Relaxed structures from a DFT study of an O vacancy near the interface of amorphous Al2O3 on bixbyite In2O3(001)

They can include metastable forms and reference structures, such as a clean host or a free molecule. Learned potentials proposed many of the starting structures, and made any amorphous part.

A reaction's end (Al44In48O137), relaxed in HSE06:
229
Lattice="10.1571 0 0 0 10.1571 0 0 0 26.5713" pbc="T T T"
O 6.462 4.028 0.137
O 1.944 4.488 0.259
O 3.874 9.49 0.335
In 2.674 7.79 0.967
In 7.868 2.702 1.12
In 0.089 4.95 1.106
In 0.211 9.852 1.084
In 5.29 0.573 1.246
In 7.624 7.767 1.163
In 2.714 2.792 1.254
In 5.364 5.444 1.279
O 9.307 1.255 2.081
O 1.203 6.443 2.125
O 6.315 9.099 2.12
O 4.202 4.042 2.225
O 4.011 6.796 2.317
O 1.719 9.177 2.397
O 3.666 1.34 2.536
O 8.737 4.138 2.47
O 6.806 6.349 2.518
O 9.084 8.677 2.466
O 6.5 1.736 2.608
O 1.365 3.644 2.674
In 7.822 0.131 3.328
In 2.662 5.246 3.319
In 9.983 2.671 3.686
In 0.483 7.757 3.65
In 5.527 7.764 3.672
In 4.921 2.677 3.762
In 2.674 0.15 3.991
In 7.794 5.219 4.062
O 4.006 8.722 4.743
O 1.357 1.69 4.814
O 6.45 3.671 4.816
O 9.111 6.799 4.785
O 6.794 9.185 4.841
O 8.753 1.265 4.856
O 3.663 4.128 4.896
O 1.73 6.352 4.864
O 9.209 4.022 5.243
O 6.323 6.429 5.219
O 1.258 9.101 5.19
O 4.111 1.326 5.262
In 0.162 0.48 6.214
In 2.692 2.689 6.215
In 7.783 2.683 6.223
In 5.226 4.889 6.231
In 0.164 5.57 6.209
In 2.678 7.767 6.204
In 7.762 7.768 6.198
In 5.236 9.959 6.203
O 6.348 1.344 7.185
O 1.27 4.029 7.192
O 4.102 6.425 7.179
O 9.191 9.105 7.169
O 6.797 4.104 7.546
O 8.74 6.343 7.534
O 3.657 9.188 7.532
O 1.726 1.263 7.565
O 9.119 1.709 7.627
O 1.347 6.798 7.627
O 6.423 8.736 7.61
O 4.029 3.644 7.661
In 7.764 0.148 8.393
In 2.683 5.218 8.405
In 0.505 2.68 8.741
In 4.878 7.772 8.722
In 9.959 7.764 8.73
In 5.572 2.674 8.758
In 2.698 0.147 9.084
In 7.781 5.22 9.062
O 6.42 6.793 9.827
O 4.038 1.699 9.937
O 9.122 3.644 9.86
O 3.642 6.346 9.936
O 1.335 8.739 9.869
O 8.727 9.192 9.938
O 6.802 1.242 9.965
O 1.723 4.108 9.98
O 1.27 1.341 10.335
O 6.379 4.023 10.293
O 9.197 6.42 10.314
O 4.109 9.113 10.319
In 5.235 5.553 11.211
In 2.67 7.77 11.241
In 7.738 7.76 11.237
In 5.22 0.487 11.314
In 2.687 2.657 11.312
In 7.795 2.688 11.26
In 0.145 4.864 11.262
In 0.135 9.977 11.258
O 4.151 4.005 12.186
O 6.303 9.092 12.315
O 9.239 1.359 12.386
O 1.218 6.39 12.359
O 8.772 4.1 12.639
O 6.789 6.329 12.587
O 3.995 6.815 12.646
O 1.674 9.137 12.647
O 6.471 1.77 12.692
O 9.086 8.751 12.653
O 1.378 3.609 12.759
O 3.656 1.277 12.865
In 7.755 0.12 13.376
In 2.72 5.234 13.365
In 4.929 2.752 13.815
In 5.508 7.636 13.805
In 0.396 7.721 13.779
In 10.012 2.737 13.885
In 7.87 5.294 14.108
In 2.624 10.132 14.185
O 3.739 4.203 14.847
O 8.873 6.999 14.863
O 4.217 9.029 14.97
O 6.912 9.034 15.042
O 6.693 3.602 15.078
O 8.755 1.143 15.211
O 5.731 1.317 15.34
O 1.345 1.432 15.299
O 6.107 6.182 15.266
O 2.155 6.353 15.257
O 9.297 4.129 15.359
O 1.113 8.924 15.441
Al 7.282 2.055 15.767
Al 5.499 9.834 15.823
Al 8.019 8.04 15.996
Al 0.028 0.145 16.137
Al 6.027 4.767 16.26
Al 3.028 5.011 16.277
O 1.499 4.043 16.465
Al 10.078 4.864 16.741
Al 1.659 7.343 16.679
Al 1.556 2.337 16.845
O 9.137 9.068 16.942
O 4.621 4.134 17.131
O 0.065 6.571 17.214
O 7.481 4.886 17.404
O 7.072 7.602 17.402
O 7.303 2.065 17.541
O 0.512 1.122 17.613
O 5.611 9.845 17.552
O 2.838 6.176 17.656
O 1.439 8.546 18.041
O 9.74 3.937 18.329
O 2.421 2.79 18.402
Al 7.972 3.453 18.437
Al 7.577 6.312 18.448
Al 9.845 8.142 18.395
Al 4.165 3.238 18.564
Al 5.842 8.289 18.63
Al 6.48 0.823 18.701
O 4.125 8.028 19.015
Al 0.707 0.704 19.344
O 4.954 1.798 19.329
Al 1.061 3.624 19.392
Al 3.325 6.243 19.419
O 6.179 6.599 19.413
Al 2.58 8.738 19.379
O 8.887 6.954 19.479
O 6.77 9.436 19.633
O 9.701 9.535 19.641
O 6.886 3.924 19.712
O 4.247 4.578 19.671
O 2.42 0.294 19.77
O 7.686 1.473 20.014
O 0.29 2.221 20.196
O 1.849 4.919 20.231
O 2.079 7.347 20.314
Al 5.925 5.338 20.624
Al 8.197 9.856 20.683
Al 3.923 1.032 20.78
Al 6.493 2.593 20.928
O 4.271 6.283 21.218
Al 8.563 6.804 21.29
Al 3.693 4.258 21.434
O 3.087 2.503 21.491
Al 9.272 2.293 21.61
O 5.527 1.258 21.723
O 7.305 5.689 21.729
Al 1.656 6.186 21.665
O 5.443 3.964 21.791
O 7.88 8.392 21.807
O 3.723 9.523 21.763
O 9.161 0.561 22.018
O 10.047 6.133 22.017
O 7.759 2.976 22.103
Al 3.983 7.743 22.208
O 0.149 3.421 22.513
O 2.482 4.694 22.665
Al 1.825 2.881 22.821
O 1.484 0.994 22.921
O 2.396 7.377 22.87
Al 6.939 4.256 23.108
Al 2.925 0.02 23.202
Al 0.004 0.098 23.411
Al 9.96 4.978 23.427
Al 6.931 8.327 23.36
Al 5.724 1.216 23.48
O 5.217 7.771 23.482
O 0.108 8.595 23.951
O 6.901 10.059 23.973
O 4.101 0.949 24.106
O 6.155 2.763 24.155
O 8.426 4.706 24.17
O 6.126 5.429 24.158
O 7.95 7.414 24.436
O 1.657 3.169 24.588
O 0.875 5.884 24.556
Al 1.758 7.727 24.562
O 2.493 9.379 24.652
O 9.495 1.088 24.772
Al 4.827 6.359 24.91
Al 2.329 4.886 25.171
O 4.108 4.596 25.276
Al 7.484 5.843 25.266
Al 7.931 0.381 25.379
Al 9.448 7.81 25.407
O 3.137 6.821 25.453
Al 0.477 2.28 25.588
Al 5.265 3.282 25.587
Al 3.226 0.498 25.756
O 6.022 6.731 26.287
O 0.888 8.092 26.311
O 8.619 9.183 26.311
O 4.215 2.019 26.423
O 1.593 1.19 26.523
O 6.933 1.201 26.5
O 9.578 3.247 26.549
O 8.793 6.375 26.535
